Relaxed structures from a DFT study of N on O's site in amorphous In-Zn oxide (In:Zn = 1:3)

They can include metastable forms and reference structures, such as a clean host or a free molecule. Learned potentials proposed many of the starting structures, and made any amorphous part.

A periodic cell (In18NO80Zn54, charge +1), relaxed in r2SCAN:
153
Lattice="12.3486 0 0 0 12.3486 0 0 0 12.3486" pbc="T T T"
Zn 2.704 0.539 0.04
O 6.044 6.834 0.106
O 7.317 10.87 0.083
O 3.469 5.161 0.2
In 0.011 11.548 0.165
In 5.825 1.809 0.338
In 7.084 8.718 0.281
O 1.03 7.405 0.435
In 11.633 2.254 0.458
O 4.576 0.029 0.559
O 7.911 1.371 0.608
O 3.157 2.474 0.626
O 11.5 9.783 0.61
O 0.914 0.922 0.974
O 8.974 7.967 1.011
O 0.521 3.955 1.247
Zn 0.003 5.852 1.187
Zn 4.473 6.495 1.206
Zn 4.036 3.923 1.629
O 8.048 5.116 1.578
O 3.434 8.153 1.55
Zn 9.928 9.621 1.624
Zn 9.694 4.027 1.777
Zn 7.065 11.246 2.042
O 5.705 2.906 2.144
Zn 1.461 8.27 2.084
Zn 9.062 1.081 2.241
O 9.039 11.422 2.215
O 10.557 2.321 2.286
In 1.683 2.493 2.395
O 6.639 9.262 2.371
Zn 4.052 12.133 2.41
Zn 8.966 6.665 2.552
Zn 6.617 4.512 2.675
O 0.158 6.807 3.043
In 4.738 8.747 3.043
O 5.03 5.96 3.119
O 5.932 12.304 3.167
O 10.185 5.179 3.277
O 2.705 0.856 3.379
O 3.22 3.69 3.392
O 1.005 9.574 3.359
O 11.848 12.237 3.432
Zn 6.578 1.748 3.529
O 10.057 9.282 3.55
O 3.854 10.556 3.543
Zn 1.26 11.667 3.801
O 8.41 1.738 3.949
Zn 8.042 9.19 3.888
Zn 10.287 11.258 3.872
Zn 11.4 1.683 3.96
In 12.182 5.027 4.121
O 0.52 3.006 4.184
O 8.107 7.305 4.207
Zn 6.392 6.475 4.438
In 11.782 8.371 4.377
Zn 3.798 2.155 4.494
O 7.308 4.657 4.508
Zn 3.55 5.289 4.512
Zn 5.261 11.283 4.728
Zn 2.447 9.414 4.815
Zn 9.234 4.495 4.933
O 3.979 8.135 4.89
O 5.635 2.156 5.208
O 6.711 10.002 5.195
O 1.69 5.316 5.301
O 1.879 11.183 5.593
O 9.733 11.182 5.728
Zn 8.811 1.464 5.785
O 10.819 1.547 5.813
Zn 1.522 3.367 5.886
O 10.991 4.759 5.885
O 0.93 8.563 5.915
O 10.432 7.733 6.012
Zn 5.426 8.802 6.084
In 6.511 3.829 6.2
O 3.023 2.172 6.329
O 4.506 4.755 6.276
O 6.345 7.052 6.291
Zn 8.345 7.48 6.346
Zn 1.438 6.829 6.505
Zn 7.928 10.847 6.504
Zn 2.816 0.209 6.59
Zn 5.885 0.907 6.648
O 8.69 3.324 6.629
O 4.688 11.767 6.564
Zn 10.241 9.476 6.779
Zn 10.94 12.294 6.944
O 7.728 0.367 7.055
Zn 0.932 10.359 7.063
In 11.07 3.1 7.229
Zn 10.619 6.149 7.33
O 8.418 9.232 7.548
Zn 3.801 3.411 7.64
In 4.815 6.448 7.567
O 0.868 3.365 7.795
O 8.631 6.116 7.785
O 11.454 10.587 7.763
O 4.611 8.736 7.882
O 2.767 6.441 7.975
O 0.057 6.54 8.013
O 1.62 12.335 8.085
Zn 4.98 10.625 8.215
O 5.833 2.033 8.317
N 6.271 3.514 8.317
O 11.146 1.299 8.447
Zn 1.343 5.138 8.623
In 8.46 4.078 8.767
O 10.565 4.389 8.83
O 1.508 9.445 8.768
Zn 2.961 8.222 8.858
Zn 12.34 8.196 8.883
In 7.487 0.592 9.202
In 0.781 1.559 9.163
O 6.621 10.992 9.242
Zn 7.691 6.848 9.329
Zn 8.197 9.828 9.425
O 5.736 6.235 9.452
O 3.693 3.504 9.581
O 4.029 11.555 9.647
Zn 10.996 10.627 9.706
Zn 4.272 1.373 9.757
O 8.721 2.155 9.855
In 1.994 11.206 9.878
Zn 5.481 4.261 10.029
O 9.203 11.557 10.015
Zn 10.362 0.942 10.176
O 11.099 8.736 10.182
O 0.036 11.834 10.396
O 2.467 1.311 10.537
O 1.199 5.137 10.563
O 8.447 5.461 10.596
O 8.01 8.3 10.625
O 5.949 0.951 10.742
In 11.344 4.615 10.745
Zn 5.091 7.489 10.805
O 3.169 7.849 10.755
O 0.114 2.735 10.852
In 5.54 11.258 11.195
In 2.269 3.442 11.323
Zn 9.406 7.131 11.501
O 6.42 3.618 11.63
Zn 2.223 6.423 11.615
Zn 8.368 2.831 11.668
O 5.176 9.299 11.719
Zn 11.902 8.236 11.857
O 11.088 6.306 11.978
O 2.127 10.851 12.034
O 10.581 0.503 12.112
O 10.079 3.611 12.195
Zn 7.247 5.33 12.156
Zn 3.229 9.253 12.221
Zn 8.836 12.009 12.17

A periodic cell (In18NO80Zn54, charge +1), relaxed in HSE06:
153
Lattice="12.3486 0 0 0 12.3486 0 0 0 12.3486" pbc="T T T"
Zn 2.685 0.555 0.036
O 6.047 6.849 0.117
O 7.317 10.87 0.072
In 0.01 11.55 0.134
O 3.489 5.168 0.214
In 5.873 1.798 0.329
In 7.088 8.725 0.271
O 1.021 7.395 0.443
O 4.575 0.073 0.543
In 11.633 2.245 0.464
O 7.932 1.365 0.596
O 3.072 2.496 0.633
O 11.497 9.8 0.597
O 0.888 0.901 0.984
O 8.96 7.96 1.012
Zn 12.334 5.853 1.189
Zn 4.481 6.5 1.234
O 0.466 3.954 1.299
O 3.438 8.165 1.549
Zn 4.029 3.897 1.621
O 8.044 5.091 1.584
Zn 9.941 9.604 1.629
Zn 9.701 4.009 1.786
Zn 7.077 11.246 2.032
O 5.705 2.889 2.122
Zn 1.463 8.248 2.093
Zn 9.068 1.065 2.243
O 9.044 11.408 2.219
O 10.559 2.299 2.285
In 1.663 2.502 2.396
O 6.632 9.269 2.355
Zn 4.064 12.184 2.403
Zn 8.941 6.642 2.561
Zn 6.605 4.501 2.688
In 4.725 8.82 3.01
O 5.037 5.919 3.118
O 0.14 6.793 3.063
O 5.939 12.307 3.156
O 10.182 5.163 3.288
O 2.695 0.874 3.368
O 3.208 3.682 3.385
O 1.003 9.552 3.366
Zn 6.573 1.747 3.537
O 3.84 10.599 3.522
O 11.856 12.232 3.5
O 10.068 9.269 3.554
Zn 1.278 11.664 3.808
O 8.404 1.732 3.945
Zn 8.034 9.181 3.876
Zn 10.292 11.242 3.873
Zn 11.402 1.681 3.974
In 12.174 5.012 4.122
O 0.517 3.009 4.189
O 8.087 7.306 4.208
Zn 6.375 6.47 4.449
In 11.786 8.359 4.38
Zn 3.783 2.162 4.497
O 7.301 4.656 4.519
Zn 3.545 5.264 4.507
Zn 5.256 11.288 4.719
O 4.008 8.17 4.841
Zn 2.441 9.404 4.814
Zn 9.234 4.485 4.941
O 5.63 2.168 5.213
O 6.706 10.008 5.185
O 1.684 5.312 5.295
O 1.895 11.173 5.601
O 9.726 11.193 5.729
Zn 8.81 1.477 5.785
O 10.809 1.57 5.832
Zn 1.514 3.37 5.894
O 11.001 4.75 5.893
O 0.929 8.548 5.911
O 10.436 7.745 6.01
Zn 5.428 8.795 6.075
In 6.509 3.833 6.199
O 3.019 2.176 6.332
O 4.514 4.763 6.286
O 6.333 7.047 6.302
Zn 8.337 7.483 6.36
Zn 1.433 6.815 6.508
Zn 7.923 10.857 6.49
Zn 2.818 0.206 6.597
O 8.682 3.337 6.628
O 4.699 11.778 6.562
Zn 5.885 0.923 6.657
Zn 10.227 9.491 6.77
Zn 10.943 12.302 6.938
O 7.724 0.374 7.058
Zn 0.94 10.342 7.058
In 11.079 3.106 7.245
Zn 10.625 6.157 7.313
O 8.411 9.242 7.542
Zn 3.817 3.409 7.635
In 4.815 6.45 7.575
O 11.465 10.588 7.744
O 0.865 3.365 7.806
O 8.64 6.116 7.795
O 4.612 8.742 7.872
O 2.774 6.441 7.972
O 0.057 6.541 8.019
O 1.634 0.004 8.099
Zn 4.976 10.633 8.218
O 5.864 2.059 8.319
N 6.291 3.505 8.305
O 11.162 1.306 8.449
Zn 1.336 5.146 8.635
In 8.464 4.079 8.754
O 1.53 9.452 8.768
O 10.561 4.37 8.851
Zn 0.009 8.206 8.876
Zn 2.975 8.219 8.862
In 7.489 0.59 9.195
In 0.78 1.559 9.171
O 6.62 11.003 9.246
Zn 7.683 6.833 9.34
O 5.725 6.239 9.45
Zn 8.186 9.827 9.422
O 3.711 3.489 9.579
Zn 11.011 10.634 9.687
O 4.029 11.56 9.658
Zn 4.277 1.37 9.772
O 8.713 2.152 9.838
In 1.998 11.211 9.869
Zn 5.498 4.258 10.015
O 9.206 11.56 10.004
Zn 10.356 0.953 10.166
O 11.127 8.752 10.174
O 0.049 11.839 10.383
O 2.463 1.324 10.534
O 1.209 5.124 10.576
O 8.424 5.447 10.603
O 8.008 8.296 10.625
O 5.963 0.945 10.734
In 11.352 4.599 10.753
Zn 5.09 7.484 10.823
O 3.172 7.84 10.759
O 0.119 2.734 10.862
In 5.542 11.265 11.192
In 2.277 3.436 11.299
Zn 9.386 7.1 11.515
O 6.424 3.606 11.627
Zn 2.233 6.414 11.64
Zn 8.382 2.836 11.651
O 5.181 9.316 11.718
Zn 11.897 8.24 11.859
O 11.088 6.298 11.957
O 2.127 10.857 12.013
O 10.591 0.504 12.096
Zn 8.84 12.009 12.144
O 10.09 3.603 12.195
Zn 7.224 5.323 12.173
Zn 3.231 9.255 12.206

A periodic cell (In18NO80Zn54, net moment 1 μB), relaxed in r2SCAN:
153
Lattice="12.3486 0 0 0 12.3486 0 0 0 12.3486" pbc="T T T"
Zn 2.7 0.562 0.009
O 6.059 6.86 0.141
O 7.327 10.882 0.109
O 3.482 5.177 0.199
In 12.332 11.582 0.164
In 5.787 1.844 0.306
In 7.112 8.727 0.31
In 11.631 2.282 0.42
O 1.049 7.422 0.47
O 4.562 0.038 0.56
O 7.887 1.377 0.554
O 3.156 2.496 0.607
O 11.46 9.818 0.585
O 0.906 0.947 0.95
O 8.996 7.97 1.046
Zn 0.007 5.871 1.21
Zn 4.495 6.485 1.219
O 0.478 3.977 1.305
Zn 4.033 3.929 1.627
O 8.049 5.113 1.573
O 3.444 8.133 1.575
Zn 9.702 4.039 1.745
Zn 9.928 9.642 1.652
O 5.709 2.904 2.129
Zn 1.492 8.258 2.124
Zn 7.078 11.245 2.06
Zn 9.052 1.089 2.178
O 10.543 2.326 2.25
O 9.042 11.433 2.221
In 1.666 2.494 2.379
O 6.663 9.254 2.4
Zn 4.034 12.099 2.394
Zn 8.971 6.652 2.565
Zn 6.632 4.497 2.683
O 5.049 5.957 3.139
O 0.163 6.814 3.067
In 4.771 8.687 3.063
O 5.912 12.273 3.173
O 2.676 0.826 3.338
O 10.191 5.166 3.275
O 0.983 9.588 3.35
O 3.213 3.673 3.371
O 11.806 12.246 3.41
Zn 6.579 1.719 3.503
O 3.838 10.503 3.497
O 10.051 9.304 3.578
Zn 1.218 11.669 3.777
O 8.413 1.69 3.919
Zn 11.371 1.697 3.941
Zn 8.051 9.16 3.922
Zn 10.239 11.291 3.897
In 12.196 5.011 4.115
O 0.512 2.988 4.181
O 8.127 7.271 4.24
In 11.787 8.382 4.387
Zn 3.771 2.124 4.458
O 7.308 4.603 4.519
Zn 3.577 5.221 4.548
Zn 6.415 6.418 4.487
Zn 5.259 11.178 4.689
Zn 2.46 9.428 4.792
Zn 9.238 4.497 4.941
O 3.987 8.138 4.907
O 5.619 2.134 5.158
O 6.718 9.947 5.218
O 1.702 5.277 5.292
O 1.792 11.167 5.577
Zn 8.806 1.471 5.771
O 10.82 1.565 5.812
O 9.683 11.239 5.753
Zn 1.52 3.344 5.906
O 10.995 4.777 5.887
O 0.971 8.517 5.886
O 10.464 7.796 6.027
Zn 5.421 8.734 6.14
In 6.528 3.738 6.228
O 2.969 2.089 6.258
O 4.516 4.647 6.264
O 6.367 6.994 6.332
Zn 8.354 7.508 6.379
Zn 5.7 0.79 6.526
Zn 1.505 6.795 6.501
Zn 7.875 10.896 6.527
O 4.597 11.575 6.504
Zn 2.768 0.152 6.571
O 8.706 3.326 6.629
Zn 10.208 9.528 6.805
Zn 10.948 12.317 6.943
O 7.604 0.44 6.992
Zn 0.911 10.253 7.039
In 11.095 3.114 7.24
Zn 10.712 6.209 7.306
Zn 3.901 3.168 7.648
In 4.908 6.259 7.637
O 8.392 9.29 7.569
O 0.878 3.319 7.811
O 11.47 10.62 7.754
O 8.778 6.279 7.859
O 2.854 6.453 7.936
O 4.699 8.715 7.941
O 0.162 6.445 8.006
O 5.272 1.721 8.176
Zn 5.005 10.597 8.229
O 1.701 12.311 8.159
N 6.46 4.126 8.334
O 11.134 1.304 8.459
Zn 1.581 5.053 8.647
O 1.518 9.358 8.727
In 8.54 4.254 8.789
Zn 3.047 8.202 8.835
O 10.611 4.383 8.859
Zn 0.059 8.051 8.933
In 7.17 0.842 9.068
In 0.762 1.504 9.211
O 6.625 11.12 9.242
Zn 7.704 6.958 9.364
Zn 8.193 9.932 9.443
O 3.567 3.875 9.47
O 5.776 6.382 9.542
Zn 4.144 1.05 9.597
Zn 11.035 10.587 9.713
O 3.995 11.356 9.734
O 8.609 2.178 9.783
In 1.954 11.062 9.89
Zn 5.425 4.288 10.022
Zn 10.201 0.924 10.099
O 9.292 11.471 10.089
O 11.188 8.7 10.182
O 0.069 11.829 10.394
O 2.513 1.384 10.518
O 1.206 5.2 10.578
O 8.491 5.574 10.639
O 5.832 0.985 10.735
O 8.044 8.401 10.665
In 11.415 4.658 10.75
Zn 5.081 7.582 10.849
O 3.15 7.918 10.774
O 0.183 2.776 10.865
In 5.576 11.271 11.232
In 2.339 3.486 11.265
Zn 9.432 7.168 11.525
Zn 8.36 2.837 11.631
O 6.406 3.652 11.598
Zn 2.242 6.463 11.628
O 5.18 9.331 11.811
Zn 11.926 8.25 11.896
O 11.11 6.322 12.016
O 10.574 0.551 12.062
O 10.072 3.628 12.144
Zn 7.247 5.356 12.143
O 2.099 10.861 12.071
Zn 8.845 11.997 12.104
Zn 3.23 9.288 12.279

A periodic cell (In18NO80Zn54, net moment 1 μB), relaxed in HSE06:
153
Lattice="12.3486 0 0 0 12.3486 0 0 0 12.3486" pbc="T T T"
Zn 2.684 0.577 0.01
O 6.066 6.869 0.148
O 7.325 10.88 0.098
In 12.334 11.58 0.13
O 3.505 5.184 0.215
In 5.835 1.829 0.302
In 7.115 8.732 0.297
In 11.629 2.269 0.422
O 4.561 0.073 0.55
O 7.907 1.366 0.544
O 1.044 7.408 0.478
O 3.074 2.516 0.617
O 11.466 9.83 0.582
O 0.881 0.925 0.961
O 8.983 7.968 1.046
Zn 12.343 5.869 1.214
Zn 4.507 6.491 1.246
O 0.438 3.971 1.333
Zn 4.028 3.901 1.619
O 8.047 5.093 1.579
O 3.45 8.146 1.571
Zn 9.941 9.629 1.656
Zn 9.711 4.024 1.752
Zn 7.086 11.246 2.049
O 5.71 2.888 2.108
Zn 1.494 8.239 2.131
Zn 9.06 1.076 2.181
O 10.548 2.307 2.248
O 9.045 11.42 2.223
In 1.647 2.502 2.377
O 6.657 9.259 2.384
Zn 4.045 12.146 2.393
Zn 8.949 6.633 2.57
Zn 6.621 4.488 2.691
In 4.761 8.758 3.03
O 5.057 5.917 3.136
O 0.147 6.799 3.085
O 5.92 12.276 3.164
O 2.664 0.843 3.331
O 10.191 5.153 3.284
O 3.201 3.666 3.363
O 0.984 9.568 3.356
Zn 6.575 1.72 3.515
O 3.827 10.543 3.482
O 11.811 12.245 3.48
O 10.063 9.296 3.582
Zn 1.23 11.668 3.786
O 8.409 1.688 3.916
Zn 8.046 9.155 3.909
Zn 10.24 11.279 3.9
Zn 11.373 1.7 3.956
In 12.188 5.001 4.12
O 0.508 2.995 4.181
O 8.112 7.275 4.241
In 11.791 8.372 4.385
Zn 3.756 2.132 4.462
O 7.303 4.606 4.525
Zn 3.574 5.198 4.542
Zn 6.404 6.417 4.492
Zn 5.258 11.185 4.681
Zn 2.458 9.423 4.788
Zn 9.238 4.488 4.946
O 4.018 8.171 4.861
O 5.613 2.152 5.163
O 6.72 9.958 5.206
O 1.699 5.275 5.286
O 1.804 11.158 5.589
Zn 8.802 1.484 5.773
O 10.809 1.591 5.831
O 9.677 11.256 5.758
Zn 1.513 3.344 5.91
O 11.004 4.77 5.894
O 0.973 8.501 5.878
O 10.47 7.813 6.021
Zn 5.426 8.737 6.127
In 6.529 3.752 6.225
O 2.966 2.096 6.261
O 4.524 4.658 6.276
O 6.354 6.993 6.339
Zn 8.344 7.516 6.394
Zn 5.694 0.814 6.536
Zn 1.497 6.78 6.505
Zn 7.87 10.911 6.517
O 4.611 11.588 6.497
Zn 2.77 0.15 6.578
O 8.694 3.341 6.627
Zn 10.194 9.546 6.795
Zn 10.957 12.325 6.938
O 7.594 0.453 6.998
Zn 0.915 10.223 7.027
In 11.102 3.12 7.256
Zn 10.715 6.223 7.281
In 4.896 6.273 7.633
O 8.384 9.301 7.561
Zn 3.911 3.171 7.652
O 11.483 10.618 7.734
O 0.872 3.322 7.816
O 8.786 6.277 7.862
O 2.855 6.457 7.936
O 4.697 8.728 7.925
O 0.157 6.448 8.01
O 5.263 1.722 8.192
Zn 5.005 10.608 8.23
O 1.727 12.343 8.18
N 6.48 4.117 8.329
O 11.152 1.307 8.46
Zn 1.566 5.063 8.658
O 1.538 9.368 8.728
In 8.549 4.26 8.78
Zn 3.062 8.205 8.842
O 10.606 4.358 8.883
Zn 0.084 8.058 8.935
In 7.148 0.853 9.061
In 0.763 1.512 9.219
O 6.625 11.136 9.246
Zn 7.695 6.943 9.371
Zn 8.186 9.935 9.442
O 3.57 3.868 9.483
O 5.764 6.375 9.525
Zn 4.141 1.039 9.613
Zn 11.054 10.58 9.696
O 3.997 11.351 9.745
O 8.598 2.165 9.767
In 1.958 11.075 9.879
Zn 5.429 4.284 10.019
Zn 10.194 0.914 10.08
O 9.312 11.451 10.088
O 11.217 8.702 10.182
O 0.079 11.83 10.38
O 2.508 1.395 10.521
O 1.205 5.189 10.592
O 8.474 5.563 10.642
O 5.841 0.977 10.739
O 8.037 8.395 10.661
In 11.419 4.643 10.762
O 3.158 7.9 10.776
O 0.185 2.774 10.875
Zn 5.085 7.565 10.862
In 5.577 11.274 11.231
In 2.334 3.482 11.254
Zn 9.418 7.146 11.533
Zn 8.377 2.829 11.614
O 6.414 3.638 11.596
Zn 2.253 6.449 11.651
O 5.188 9.34 11.803
Zn 11.924 8.25 11.905
O 10.583 0.55 12.047
O 11.108 6.315 12.004
O 2.098 10.861 12.047
O 10.082 3.619 12.146
Zn 8.852 11.989 12.081
Zn 7.235 5.345 12.156
Zn 3.235 9.287 12.255

A periodic cell (In18NO80Zn54, charge -1), relaxed in r2SCAN:
153
Lattice="12.3486 0 0 0 12.3486 0 0 0 12.3486" pbc="T T T"
Zn 2.701 0.539 0.033
O 6.07 6.855 0.114
O 7.326 10.887 0.112
O 3.472 5.172 0.217
In 12.321 11.577 0.19
In 5.753 1.87 0.279
In 7.108 8.732 0.29
In 11.623 2.279 0.414
O 4.576 0.019 0.537
O 1.081 7.402 0.487
O 7.85 1.347 0.561
O 3.186 2.489 0.602
O 11.484 9.794 0.623
O 0.906 0.95 0.957
O 9 7.987 1.024
Zn 0.032 5.861 1.217
Zn 4.514 6.48 1.195
O 0.489 3.968 1.303
Zn 4.04 3.934 1.633
O 8.041 5.122 1.588
O 3.479 8.137 1.557
Zn 9.923 9.648 1.659
Zn 9.706 4.05 1.755
O 5.716 2.917 2.122
Zn 1.527 8.283 2.114
Zn 7.068 11.24 2.051
Zn 9.041 1.082 2.161
O 10.534 2.323 2.25
O 9.033 11.418 2.236
In 1.673 2.489 2.369
O 6.662 9.238 2.4
Zn 4.033 12.059 2.363
Zn 8.968 6.664 2.545
Zn 6.654 4.482 2.72
O 0.176 6.819 3.071
In 4.787 8.616 3.091
O 5.046 5.996 3.163
O 5.899 12.268 3.155
O 2.673 0.796 3.305
O 10.19 5.175 3.284
O 3.222 3.664 3.37
O 0.998 9.587 3.354
O 11.797 12.228 3.399
Zn 6.562 1.716 3.501
O 3.844 10.46 3.458
O 10.06 9.305 3.59
Zn 1.214 11.67 3.781
O 8.399 1.666 3.9
Zn 11.372 1.687 3.927
Zn 8.056 9.159 3.929
Zn 10.22 11.297 3.915
In 12.213 5.017 4.107
O 0.504 2.99 4.152
O 8.134 7.262 4.231
Zn 3.752 2.089 4.443
In 11.796 8.383 4.389
Zn 6.434 6.39 4.523
O 7.288 4.575 4.572
Zn 3.607 5.173 4.583
Zn 5.272 11.13 4.636
Zn 2.478 9.447 4.801
Zn 9.259 4.506 4.945
O 4.005 8.167 4.963
O 5.59 2.123 5.147
O 6.764 9.972 5.223
O 1.732 5.263 5.295
O 1.772 11.171 5.593
Zn 8.825 1.473 5.749
O 10.854 1.542 5.802
O 9.665 11.264 5.776
Zn 1.46 3.333 5.907
O 11.061 4.799 5.886
O 0.983 8.505 5.883
O 10.465 7.814 6.039
O 2.885 2.071 6.191
Zn 5.454 8.792 6.169
In 6.568 3.664 6.31
O 4.566 4.632 6.325
O 6.381 7.033 6.337
Zn 5.644 0.698 6.434
Zn 8.365 7.526 6.377
O 4.571 11.445 6.449
Zn 1.507 6.779 6.5
Zn 2.783 0.14 6.604
O 8.836 3.345 6.567
Zn 7.85 10.976 6.588
Zn 10.176 9.546 6.812
O 7.545 0.537 6.96
Zn 0.904 10.221 7.041
Zn 10.965 12.307 6.95
In 11.059 3.111 7.239
Zn 10.719 6.202 7.301
Zn 3.854 3.106 7.623
In 4.897 6.311 7.615
O 8.362 9.327 7.574
O 0.859 3.301 7.824
O 8.784 6.283 7.846
O 11.472 10.597 7.767
O 2.854 6.475 7.938
O 4.877 1.456 8.038
O 0.177 6.408 7.997
O 4.749 8.71 7.989
Zn 5.054 10.628 8.243
O 1.73 12.303 8.208
N 6.624 3.552 8.416
O 11.122 1.277 8.458
Zn 1.619 5.024 8.653
O 1.495 9.322 8.74
In 8.541 4.275 8.829
Zn 3.069 8.227 8.844
In 6.931 1.352 8.942
O 10.61 4.397 8.866
Zn 0.077 7.982 8.965
In 0.724 1.488 9.23
O 6.64 11.289 9.201
Zn 7.714 6.979 9.344
O 3.55 3.878 9.444
Zn 8.133 10.02 9.438
O 5.805 6.289 9.498
Zn 3.981 0.912 9.595
Zn 11.065 10.489 9.736
O 3.97 11.238 9.775
O 8.68 2.111 9.873
Zn 5.487 4.204 9.9
In 1.926 11.014 9.923
Zn 10.137 0.816 10.067
O 11.188 8.599 10.216
O 9.38 11.332 10.198
O 0.054 11.783 10.414
O 2.431 1.365 10.572
O 1.212 5.204 10.582
O 8.525 5.625 10.64
O 8.018 8.431 10.63
O 5.702 1.074 10.686
In 11.408 4.665 10.761
Zn 5.125 7.553 10.794
O 3.19 7.904 10.774
O 0.168 2.792 10.871
In 5.644 11.318 11.17
In 2.35 3.48 11.259
Zn 9.471 7.233 11.474
O 6.435 3.662 11.588
Zn 2.263 6.463 11.621
Zn 8.374 2.803 11.661
O 5.228 9.343 11.731
Zn 11.947 8.228 11.944
O 10.584 0.534 12.103
Zn 7.274 5.352 12.131
O 11.112 6.315 12.052
O 2.095 10.835 12.106
Zn 8.857 11.979 12.104
O 10.069 3.643 12.172
Zn 3.311 9.308 12.257

A periodic cell (In18NO80Zn54, charge -1), relaxed in HSE06:
153
Lattice="12.3486 0 0 0 12.3486 0 0 0 12.3486" pbc="T T T"
Zn 2.684 0.558 0.027
O 6.075 6.867 0.131
O 7.326 10.887 0.098
O 3.499 5.18 0.234
In 12.321 11.576 0.152
In 5.814 1.847 0.272
In 7.113 8.739 0.279
In 11.621 2.267 0.418
O 4.575 0.061 0.523
O 1.072 7.392 0.492
O 7.879 1.338 0.553
O 3.093 2.511 0.613
O 11.486 9.809 0.616
O 0.879 0.927 0.968
O 8.986 7.981 1.032
Zn 0.013 5.859 1.217
Zn 4.527 6.481 1.235
O 0.444 3.966 1.335
Zn 4.038 3.899 1.623
O 8.036 5.095 1.598
O 3.481 8.145 1.555
Zn 9.937 9.633 1.667
Zn 9.712 4.032 1.765
Zn 7.079 11.245 2.037
O 5.719 2.893 2.099
Zn 1.525 8.261 2.12
Zn 9.053 1.064 2.169
O 10.538 2.303 2.249
O 9.037 11.403 2.241
In 1.654 2.496 2.365
O 6.66 9.248 2.384
Zn 4.046 12.115 2.36
Zn 8.941 6.641 2.555
Zn 6.633 4.473 2.731
In 4.777 8.707 3.046
O 0.156 6.802 3.087
O 5.908 12.27 3.147
O 5.062 5.93 3.157
O 2.66 0.813 3.297
O 10.187 5.161 3.293
O 3.209 3.653 3.36
O 0.996 9.565 3.36
O 3.83 10.509 3.442
Zn 6.561 1.714 3.514
O 11.802 12.224 3.468
O 10.07 9.296 3.597
Zn 1.228 11.668 3.788
O 8.398 1.66 3.902
Zn 11.375 1.687 3.942
Zn 8.049 9.155 3.921
Zn 10.221 11.283 3.922
In 12.203 5.003 4.109
O 0.5 2.994 4.151
O 8.115 7.267 4.235
Zn 3.737 2.097 4.447
In 11.799 8.37 4.387
Zn 6.42 6.386 4.53
O 7.284 4.572 4.584
Zn 3.603 5.146 4.575
Zn 5.267 11.143 4.633
Zn 2.474 9.44 4.793
O 4.037 8.197 4.899
Zn 9.257 4.497 4.951
O 5.585 2.136 5.151
O 6.758 9.982 5.214
O 1.727 5.259 5.286
O 1.785 11.159 5.601
Zn 8.824 1.48 5.755
O 10.848 1.564 5.82
O 9.656 11.281 5.783
Zn 1.452 3.331 5.909
O 11.067 4.792 5.891
O 0.985 8.486 5.871
O 10.472 7.826 6.034
O 2.882 2.077 6.196
Zn 5.454 8.784 6.151
In 6.565 3.672 6.311
O 4.571 4.639 6.333
O 6.367 7.026 6.345
Zn 8.352 7.534 6.397
O 4.583 11.47 6.444
Zn 5.644 0.726 6.456
Zn 1.5 6.761 6.502
Zn 2.78 0.139 6.607
O 8.835 3.353 6.576
Zn 7.845 10.985 6.582
Zn 10.165 9.561 6.801
Zn 10.977 12.316 6.946
O 7.539 0.549 6.978
Zn 0.907 10.188 7.024
In 11.055 3.117 7.253
Zn 10.723 6.213 7.282
Zn 3.859 3.113 7.626
In 4.892 6.31 7.619
O 8.36 9.331 7.565
O 11.486 10.596 7.742
O 0.851 3.307 7.827
O 8.79 6.284 7.854
O 2.857 6.475 7.935
O 0.174 6.414 8.003
O 4.738 8.717 7.962
O 4.883 1.476 8.058
Zn 5.045 10.629 8.241
O 1.754 12.34 8.226
N 6.636 3.566 8.407
O 11.144 1.284 8.458
Zn 1.608 5.034 8.665
O 1.521 9.336 8.734
In 8.543 4.285 8.819
Zn 3.081 8.223 8.847
In 6.931 1.381 8.939
O 10.602 4.381 8.888
Zn 0.106 7.995 8.961
In 0.731 1.506 9.23
O 6.631 11.266 9.206
Zn 7.705 6.966 9.357
Zn 8.13 10.014 9.438
O 3.553 3.881 9.455
O 5.792 6.295 9.492
Zn 3.99 0.906 9.608
Zn 11.078 10.492 9.714
O 3.968 11.239 9.781
O 8.678 2.104 9.862
Zn 5.493 4.201 9.898
In 1.927 11.03 9.905
Zn 10.143 0.816 10.05
O 11.226 8.615 10.208
O 9.39 11.329 10.178
O 0.064 11.786 10.397
O 2.435 1.384 10.566
O 1.213 5.195 10.597
O 8.501 5.609 10.647
O 8.021 8.422 10.636
O 5.729 1.06 10.682
In 11.414 4.649 10.77
Zn 5.123 7.537 10.822
O 3.193 7.889 10.775
O 0.171 2.79 10.88
In 2.347 3.481 11.248
In 5.646 11.314 11.158
Zn 9.449 7.198 11.497
Zn 8.398 2.8 11.646
O 6.442 3.644 11.587
Zn 2.275 6.449 11.648
O 5.232 9.351 11.736
Zn 11.943 8.232 11.945
O 11.112 6.311 12.033
O 10.592 0.533 12.085
Zn 7.253 5.339 12.15
O 2.092 10.839 12.078
Zn 8.861 11.975 12.074
O 10.083 3.638 12.177
Zn 3.307 9.309 12.233
